Relaxed structures: Fm-3m LaS(100) on Fm-3m YSe(100)

1 cell of LaS(100) on 1 of YSe(100), with [01-1] along [011]; the film is strained by −2.1% and −2.1% in the plane and +0.9% along its normal. The learned potential PET-MAD placed the film on the substrate, for up to three pairs of terminations. DFT then relaxed up to 6 Å on each side of the interface, with the rest of the substrate held and the rest of the film rigid, and the same atoms of each slab alone.

The interface (4 La, 4 S, 5 Se and 5 Y atoms), relaxed in r2SCAN+rVV10:
18
Lattice="4.0599 0 0 0 4.0599 0 0 0 38.4" pbc="T T F"
Se 2.03 2.028 7.43
Y 0 4.057 7.827
Y 2.03 2.024 10.404
Se 4.059 4.055 10.55
Y 0 0 13.341
Se 2.03 2.03 13.341
Se 4.056 0.001 16.245
Y 2.026 2.031 16.175
Se 2.023 2.031 19.02
Y 4.053 0.001 19.177
S 4.051 0.001 21.933
La 2.021 2.031 22.038
La 4.049 0 24.906
S 2.019 2.03 24.933
S 4.048 0 27.833
La 2.02 2.03 27.839
La 4.048 0.002 30.662
S 2.019 2.032 30.919

The strained slab of Fm-3m LaS(100) alone (4 La and 4 S atoms), relaxed in r2SCAN+rVV10:
8
Lattice="4.0599 0 0 0 4.0599 0 0 0 22.4" pbc="T T F"
S 4.05 4.054 6.671
La 2.02 2.024 6.954
S 2.021 2.022 9.76
La 4.051 4.052 9.75
La 2.022 2.02 12.668
S 4.05 4.051 12.662
La 4.05 4.052 15.491
S 2.021 2.023 15.748
